Relaxed structures from a DFT study of interstitial H near the interface of amorphous Al2O3 on amorphous InGaZnO4

They can include metastable forms and reference structures, such as a clean host or a free molecule. Learned potentials proposed many of the starting structures, and made any amorphous part.

A periodic cell (Al104Ga40HIn40O316Zn40, charge +1), relaxed in HSE06:
541
Lattice="11 11 0 -11 11 0 0 0 25.6374" pbc="T T T"
O -3.42 9.443 0.214
O 7.55 9.416 0.19
O 0.237 9.901 0.217
O 0.265 20.902 0.228
Ga -2.689 3.726 0.299
Ga -2.644 14.735 0.301
In 2.557 3.925 0.473
In 2.604 14.943 0.485
O -5.292 7.176 0.641
Zn 6.877 11.175 0.636
Zn -4.089 11.192 0.664
Zn -7.463 11.528 0.677
Zn 3.547 11.53 0.661
O 5.796 7.316 0.767
In -1.608 20.051 1.019
O -2.044 5.312 1.08
In -0.079 6.111 1.126
In -7.411 7.51 1.061
In 3.455 7.507 1.09
O 1.336 7.713 1.112
In -1.601 9.048 1.06
Ga -5.332 16.126 1.097
O -1.977 16.303 1.084
Ga 5.695 16.297 1.081
O 1.406 18.701 1.113
O 3.852 5.429 1.177
O -5.207 14.161 1.17
O 5.85 14.223 1.19
In -0.014 17.12 1.151
O 3.843 16.389 1.284
O -1.901 2.673 1.614
Zn 0.001 2.875 1.63
H 6.011 7.626 1.65
O -7.662 9.796 1.585
O 3.328 9.773 1.579
O -7.939 13.207 1.638
O 3.057 13.195 1.628
O -1.9 13.656 1.615
Zn 0.015 13.859 1.623
O 0.394 0.947 1.722
O 0.397 11.918 1.726
Zn -9.541 9.627 1.824
Zn 1.441 9.711 1.811
O 0.94 4.475 2.166
O 0.939 15.449 2.179
O -5.2 11.253 2.315
O 5.783 11.262 2.305
O -1.33 7.502 2.521
O -2.196 10.539 2.487
O 8.806 10.532 2.47
O -1.353 18.52 2.515
Ga -5.191 13.06 2.586
Ga 5.821 13.081 2.566
O -4.62 16.55 2.82
O -4.618 5.556 2.868
Zn -2.56 5.78 2.95
Zn -2.535 16.777 2.931
O 4.366 7.674 3.04
O -6.701 7.687 3.07
Ga -0.634 11.271 3.095
Ga 10.37 11.268 3.073
Ga -8.151 13.009 3.438
Ga 2.855 13.008 3.43
Zn -2.14 2.836 3.523
O 0.415 9.708 3.492
In -6.73 9.857 3.47
In 4.287 9.877 3.454
Zn -2.137 13.837 3.525
O 0.41 20.704 3.487
O 1.124 6.715 3.692
O 1.067 17.694 3.686
O -3.821 13.015 3.804
O 7.181 13.005 3.801
Ga -0.221 7.948 3.938
O -6.388 13.649 3.888
O 4.612 13.638 3.88
Ga -0.253 18.955 3.943
Ga 1.375 4.869 3.956
Zn -5.958 15.655 4.016
Zn 5.01 15.651 3.992
Ga 1.366 15.852 3.963
In -3.608 10.881 4.149
In 7.414 10.889 4.147
O -8.093 11.334 4.123
O 2.902 11.323 4.098
O -1.688 4.527 4.27
Zn 2.94 7.095 4.274
In -4.984 7.312 4.294
O -1.704 15.535 4.263
Zn 2.885 18.098 4.259
O 1.64 3.002 4.353
In 6.017 7.325 4.414
O -4.97 9.37 4.412
O 6.053 9.369 4.371
O 1.65 13.985 4.366
O -0.883 1.427 4.479
O 3.244 5.16 4.545
O -0.88 12.44 4.488
O 3.221 16.162 4.561
O -3.104 6.883 5.011
Zn -9.389 10.16 5.03
Zn 1.628 10.151 5.033
O -8.026 8.811 5.123
O 3.017 8.815 5.108
O -3.103 17.88 5.053
O -2.238 10.062 5.518
O 8.762 10.057 5.53
Ga -5.302 13.383 5.528
Ga 5.69 13.376 5.519
O -4.801 15.179 5.538
O 6.184 15.168 5.528
Zn 0.126 2.964 5.668
O -0.366 8.089 5.727
Zn 0.137 13.944 5.68
O -0.363 19.089 5.736
O 0.88 4.917 5.872
O 6.553 11.841 5.934
O -4.427 11.858 5.943
O 0.864 15.898 5.876
In -2.752 4.989 5.962
In -2.721 15.981 5.984
O -5.944 6.822 6.126
O 5.013 6.814 6.172
In 2.793 4.028 6.375
In 2.791 15.024 6.375
In -1.223 11.536 6.504
In 9.786 11.536 6.502
In -2.337 8.214 6.571
O -6.87 13.31 6.586
O 4.126 13.304 6.589
In -2.307 19.223 6.62
Zn 0.286 6.536 6.724
O -10.165 10.728 6.727
O 0.836 10.725 6.722
Zn 0.303 17.53 6.723
In -7.125 8.287 6.934
O -1.274 2.6 7.026
In 3.833 8.294 6.969
O -1.282 13.606 7.028
Zn -8.268 11.929 7.12
Zn 2.73 11.93 7.136
O 1.486 2.536 7.183
O 1.486 13.532 7.197
O -6.845 10.383 7.297
O 4.143 10.382 7.311
Zn -5.364 5.394 7.401
O -1.597 6.297 7.369
Zn -5.357 16.382 7.431
O -1.579 17.286 7.385
O 1.734 7.703 7.62
O 1.742 18.689 7.613
In -4.623 10.807 7.679
In 6.378 10.808 7.682
O -3.567 4.436 7.795
O -3.935 8.803 7.807
O 7.057 8.798 7.811
O -3.563 15.438 7.807
Ga 0.819 9.316 7.94
Ga 0.829 20.301 7.925
O 3.989 4.48 8.002
O 3.991 15.484 7.997
O -2.558 11.419 8.161
O 8.444 11.418 8.16
In -2.911 13.553 8.523
In 8.092 13.558 8.515
O 6.086 12.887 8.649
Ga -6.59 13.71 8.569
Ga 4.416 13.715 8.563
O -0.867 20.037 8.632
O -0.866 9.056 8.657
O -4.918 12.887 8.655
In 0.251 3.018 8.82
In 0.249 14.019 8.828
Zn -2.432 5.512 9.019
O -6.796 8.321 9.029
Zn -2.421 16.504 9.034
O 4.198 8.328 9.054
O -7.666 12.16 9.113
O 3.34 12.165 9.127
Ga -7.109 10.213 9.191
Ga 3.893 10.223 9.209
O -5.083 6.107 9.289
O 5.91 6.107 9.305
O -9.021 9.761 9.356
O 1.977 9.769 9.365
O -0.025 1.081 9.531
O -0.027 12.081 9.533
O -1.551 3.789 9.635
Zn 2.251 7.605 9.607
In -4.699 8.134 9.647
O -1.554 14.782 9.644
Zn 2.262 18.587 9.584
In 6.299 8.135 9.656
O -5.294 10.378 9.784
O 5.713 10.383 9.787
O 1.667 3.898 10.025
In -1.629 10.927 10.002
In 9.369 10.938 10.006
O 1.67 14.901 10.025
Zn -9.328 11.505 10.148
Ga -1.007 18.905 10.15
O -2.669 7.057 10.23
Ga -1.013 7.909 10.162
Zn 1.67 11.513 10.157
O -2.667 18.056 10.23
Ga 4.699 5.289 10.401
O 0.487 6.928 10.406
O -6.487 14.432 10.38
O 4.521 14.436 10.376
Ga 4.707 16.293 10.391
O 0.491 17.923 10.402
Zn -4.861 12.233 10.559
Zn 6.141 12.243 10.556
O -2.909 12.501 10.597
O 8.092 12.513 10.593
O 3.217 6.427 10.784
O 3.224 17.429 10.778
Ga 2.864 3.023 11.199
Ga 2.872 14.026 11.195
O -1.252 9.375 11.323
O -1.248 20.374 11.308
In 1.195 5.329 11.618
In 1.198 16.328 11.617
In -1.807 2.852 11.748
O -8.822 12.416 11.72
O 2.179 12.425 11.725
In -1.813 13.841 11.755
O -7.612 9.365 11.864
O 3.389 9.365 11.863
O -5.553 5.936 12.045
Zn -3.453 6.277 11.982
Ga -6.771 7.522 11.995
Ga 4.228 7.52 11.998
O -5.101 8.487 11.962
O 5.898 8.483 11.961
Zn -3.454 17.273 11.982
O 5.443 5.933 12.052
O -5.737 12.215 12.246
O 5.262 12.215 12.242
O -0.056 3.703 12.27
O -0.062 14.701 12.265
O -2.886 4.522 12.406
Zn -6.005 10.331 12.429
Zn 4.999 10.331 12.428
O -2.886 15.519 12.411
O 2.846 4.262 12.524
O 2.849 15.264 12.52
O -0.867 1.087 12.789
O -0.865 12.09 12.801
Ga 0.953 1.268 13.072
Ga -1.202 8.94 13.125
Ga 0.955 12.277 13.077
Ga -1.201 19.937 13.112
O -2.696 7.758 13.225
O -2.697 18.756 13.218
Ga -8.709 9.113 13.349
Ga 2.293 9.116 13.349
O 0.55 8.283 13.44
O 0.547 19.277 13.435
Zn 4.354 4.895 13.458
O 3.27 7.362 13.532
Zn 4.356 15.9 13.453
O 3.27 18.359 13.529
O 0.609 5.618 13.661
Ga -5.055 13.037 13.703
Ga 5.946 13.037 13.696
O 0.612 16.611 13.663
Ga -4.308 8.437 13.773
Ga 6.692 8.434 13.773
O -3.203 13.186 13.79
O 7.797 13.186 13.782
O -9.461 10.75 13.931
O 1.548 10.757 13.927
O -5.121 14.837 14.039
O 5.878 14.837 14.033
Al 0.057 15.001 14.048
Al 0.067 4.003 14.057
Al -3.241 4.06 14.07
O -4.749 10.185 14.085
O 6.25 10.181 14.083
Al -3.241 15.06 14.075
O 1.016 2.54 14.344
O 1.016 13.55 14.35
O -1.504 9.937 14.618
O 9.491 9.936 14.602
Al 0.66 6.987 14.668
Al 0.659 17.983 14.665
O -1.549 3.821 14.849
In -1.689 12.063 14.801
In 9.313 12.068 14.792
O -1.548 14.828 14.857
O -3.521 5.579 15.051
O -7.882 9.233 15.125
O 3.124 9.237 15.125
O -3.522 16.578 15.059
O -5.247 7.608 15.232
O 5.756 7.606 15.235
Al -7.347 7.509 15.341
Al 3.654 7.512 15.342
O 4.137 5.703 15.363
O 5.326 12.45 15.378
O -5.677 12.451 15.385
O 4.138 16.702 15.362
O -0.786 7.24 15.624
O -0.791 18.235 15.616
Al -9.047 10.44 15.67
Al 1.96 10.445 15.664
Al -4.81 10.932 15.683
Al 6.192 10.931 15.679
Al -5.16 5.692 15.834
O 1.986 6.781 15.766
Al -5.162 16.685 15.838
O 1.985 17.777 15.764
O 3.086 3.41 15.85
O 3.085 14.411 15.851
Al 1.419 2.532 16.092
O 0.681 4.272 16.117
Al 2.462 5.054 16.102
Al -2.35 6.495 16.063
Al -1.157 8.974 16.081
Al 1.416 13.534 16.098
Al 2.464 16.055 16.107
Al -2.35 17.489 16.071
Al -1.161 19.971 16.059
O -3.173 11.322 16.231
O 7.831 11.321 16.223
O 0.68 15.271 16.152
O -8.75 12.004 16.322
O 2.251 12.007 16.321
O -2.802 8.247 16.376
O 8.201 8.244 16.385
O 0.484 9.665 16.38
Al -6.394 13.762 16.425
Al 4.613 13.768 16.412
O 0.471 20.662 16.386
O -0.461 1.879 16.463
O -0.464 12.877 16.464
Al -1.157 3.584 16.666
Al -1.161 14.58 16.675
O -5.457 9.755 16.809
O 5.547 9.753 16.809
O -5.244 15.1 16.792
O 5.762 15.104 16.783
Al -4.48 8.218 16.938
Al 6.519 8.213 16.939
O -2.054 5.15 17.206
O 8.091 13.816 17.247
O -2.062 16.146 17.219
O -7.028 7.668 17.303
O 3.972 7.671 17.305
O -2.913 13.816 17.256
O -4.334 6.391 17.371
O -4.339 17.386 17.379
Al -3.702 4.33 17.622
Al -3.71 15.326 17.635
O -8.268 10.166 17.705
O 2.742 10.173 17.71
Al -6.805 9.315 17.848
Al -3.093 12.161 17.781
Al 7.912 12.161 17.773
O 2.534 5.218 17.871
Al 4.201 9.316 17.852
O -6.702 12.936 17.94
O 4.311 12.938 17.925
O 2.538 16.217 17.877
O 1.548 2.582 18.072
Al 0.997 9.585 18.086
Al 2.649 12.063 18.145
O 1.546 13.575 18.078
Al 0.99 20.581 18.095
Al -8.362 12.056 18.151
Al 2.741 6.882 18.338
Al 2.744 17.882 18.342
O -0.666 3.52 18.502
O -0.807 9.091 18.547
O -0.671 14.512 18.511
Al -0.103 1.798 18.642
Al 1.168 4.308 18.642
O 1.386 7.956 18.584
Al 1.151 15.311 18.62
O 1.385 18.949 18.581
O -0.798 20.094 18.578
O -4.26 8.497 18.722
O 6.725 8.489 18.727
O 6.499 11.543 18.651
O -4.507 11.556 18.661
Al -0.103 12.789 18.651
O -10.129 11.209 18.836
O 0.875 11.197 18.847
O -1.666 11.812 18.754
O 9.334 11.822 18.754
O 0.137 5.749 18.922
O 0.122 16.752 18.903
Al -3.785 6.786 19.148
Al -1.531 5.052 19.209
Al -1.535 16.052 19.211
Al -3.79 17.783 19.156
O -3.529 4.751 19.332
O -2.047 6.836 19.328
Al -0.299 7.442 19.279
O -3.541 15.745 19.35
O -2.055 17.835 19.338
Al -0.301 18.441 19.285
Al -5.887 12.52 19.48
Al 5.133 12.523 19.461
O -6.444 9.357 19.633
O 4.556 9.363 19.645
Al -1.512 10.298 19.644
Al 9.497 10.313 19.651
Al -4.615 9.978 19.788
Al 6.39 9.977 19.785
O 3.482 6.743 19.944
O -7.66 11.886 19.895
O 3.355 11.91 19.882
O 3.481 17.738 19.949
O 1.924 4.241 20.348
O 1.873 15.248 20.343
O 0.464 1.925 20.448
O -5.032 6.397 20.363
O 5.969 6.403 20.386
O 6.004 13.812 20.443
O -3 10.175 20.5
O 8.004 10.171 20.49
O 0.452 12.904 20.456
O -5.058 13.834 20.486
Al -6.144 7.771 20.736
Al 4.857 7.784 20.731
Al -10.021 11.208 20.717
Al 0.97 11.188 20.726
Al -4.83 15.644 20.811
Al 6.167 15.632 20.781
O -1.231 4.71 20.94
O -8.939 9.758 20.851
O 2.093 9.761 20.879
Al -7.25 10.462 20.942
Al 3.767 10.511 20.933
O -5.422 11.369 20.885
O 5.584 11.366 20.883
O -1.235 15.707 20.941
O 0.099 7.488 21.008
Al 2.963 16.468 21.05
O 0.108 18.473 21.013
Al 2.958 5.497 21.071
O -0.553 10.351 21.079
O -0.556 21.392 21.089
Al 1.318 3.006 21.471
O -4.802 8.801 21.457
O 6.206 8.802 21.475
Al 1.303 13.999 21.466
O 4.384 15.552 21.632
O 4.396 4.667 21.754
Al 0.049 5.784 21.797
Al 1.657 8.165 21.773
Al -4.41 12.669 21.814
Al 6.628 12.682 21.784
Al 0.077 16.766 21.791
Al 1.666 19.168 21.767
O 3.63 8.169 22.028
O -7.382 8.252 21.998
O 1.809 6.283 22.148
Al -3.404 9.623 22.123
Al 7.614 9.637 22.12
O 1.839 17.277 22.143
O -2.751 13.355 22.244
O 8.273 13.362 22.236
O -3.816 4.84 22.305
O -3.813 15.867 22.345
Al -2.122 4.2 22.39
Al -2.112 15.202 22.395
O -9.991 11.473 22.532
O 0.98 11.458 22.54
O 2.681 13.447 22.505
O -8.295 13.457 22.505
O 0.446 3.976 22.626
O 0.435 14.964 22.627
O -7.13 10.929 22.75
O 3.857 10.945 22.74
Al -0.405 10.229 22.865
Al 4.147 14.339 22.901
Al -6.849 14.363 22.927
Al -0.38 21.25 22.868
O -1.949 9.065 22.98
O 9.074 9.085 22.979
O -3.995 11.11 23.008
O 7.051 11.142 22.992
O -1.216 5.929 23.081
O 5.589 13.317 23.114
O -5.392 13.383 23.137
O -1.177 16.926 23.083
O 0.758 8.849 23.272
Al -8.524 11.849 23.303
Al 2.449 11.843 23.304
O 0.764 19.852 23.271
O -5.969 6.443 23.596
Al -6.851 7.908 23.622
Al -4.429 5.741 23.708
Al -1.73 7.45 23.746
Al 4.149 8.044 23.667
Al -5.644 10.813 23.712
Al 5.372 10.973 23.681
Al -1.641 18.471 23.73
Al 8.683 12.701 23.849
Al -4.352 16.77 23.767
Al -2.325 12.704 23.852
O 5.224 6.716 23.963
O -1.682 3.531 24.199
O -3.42 7.14 24.181
O -5.627 9.116 24.232
O 5.358 9.268 24.231
O -1.03 11.518 24.166
O 9.999 11.534 24.175
O -1.688 14.536 24.197
O -3.314 18.151 24.196
Al 0.099 3.917 24.314
Al 0.107 14.913 24.319
O -6.921 14.474 24.692
O 4.079 14.477 24.665
O 2.82 8.09 24.784
O 2.841 19.053 24.758
Al 6.533 8.209 25.018
Al 1.009 8.4 25.005
O -8.855 11.527 24.959
O 2.13 11.511 24.962
Al -5.298 13.575 25.018
Al 5.728 13.669 25.035
Al 1.058 19.396 25.008
O -4.319 4.582 25.091
O 0.996 5.127 25.204
O -0.751 7.65 25.215
Al -4.441 8.197 25.178
O -5.809 11.775 25.211
O 5.192 11.848 25.229
O -3.504 12.957 25.18
O 7.504 12.956 25.173
O -4.281 15.642 25.168
O 1.019 16.099 25.217
O -0.695 18.65 25.22
O 0.598 2.57 25.334
O 0.552 13.543 25.326
Al 0.436 0.735 25.491
Al 0.414 11.727 25.477
